Relaxed crystal structures

Zn3V2O8 (Imm2), relaxed in r2SCAN:
{"group": "Imm2", "cell": {"a": 5.652, "b": 6.294, "c": 8.321}, "sites": [["Zn", "4d", 0, 0.2566, 0.63], ["Zn", "2a", 0, 0, 0.3098], ["V", "2a", 0, 0, 0.9839], ["V", "2b", 0, 0.5, 0.2355], ["O", "4d", 0, 0.2151, 0.8707], ["O", "4c", 0.2465, 0, 0.1225], ["O", "4d", 0, 0.2868, 0.3664], ["O", "4c", 0.2491, 0, 0.6188]]}

Zn3(AsO4)2 (R-3m), relaxed in r2SCAN:
{"group": "R-3m", "cell": {"a": 5.985, "c": 13.57}, "sites": [["Zn", "9d", 0.5, 0, 0.5], ["As", "6c", 0, 0, 0.3802], ["O", "6c", 0, 0, 0.2511], ["O", "18h", 0.177, -0.177, 0.0827]]}
